Relaxed crystal structures

Cu17Sn2 (R-3m), relaxed in r2SCAN:
{"group": "R-3m", "cell": {"a": 8.313, "c": 12.421}, "sites": [["Cu", "6c", 0, 0, 0.0977], ["Cu", "9d", 0.5, 0, 0.5], ["Cu", "18f", 0.3023, 0, 0], ["Cu", "18h", 0.1662, 0.8338, 0.4881], ["Sn", "6c", 0, 0, 0.34]]}

NdCu9Sn4 (I4/mcm), relaxed in r2SCAN:
{"group": "I4/mcm", "cell": {"a": 8.564, "c": 12.318}, "sites": [["Nd", "4a", 0, 0, 0.25], ["Cu", "4d", 0, 0.5, 0], ["Cu", "16k", 0.0549, 0.2006, 0], ["Cu", "16l", 0.1082, 0.6082, 0.3265], ["Sn", "16l", 0.1854, 0.6854, 0.1269]]}

YCu9Sn2 (P4/mbm), relaxed in r2SCAN:
{"group": "P4/mbm", "cell": {"a": 8.365, "c": 4.964}, "sites": [["Y", "2a", 0, 0, 0], ["Cu", "2c", 0, 0.5, 0.5], ["Cu", "8j", 0.0664, 0.203, 0.5], ["Cu", "8k", 0.172, 0.672, 0.246], ["Sn", "4g", 0.3705, 0.8705, 0]]}

LaCu5Sn (P63/mmc), relaxed in r2SCAN:
{"group": "P6_3/mmc", "cell": {"a": 5.036, "c": 20.497}, "sites": [["La", "2a", 0, 0, 0], ["La", "2c", "1/3", "2/3", 0.25], ["Cu", "2b", 0, 0, 0.25], ["Cu", "2d", "1/3", "2/3", 0.75], ["Cu", "4f", "1/3", "2/3", 0.5466], ["Cu", "12k", 0.8333, 0.6666, 0.1477], ["Sn", "4f", "1/3", "2/3", 0.0845]]}
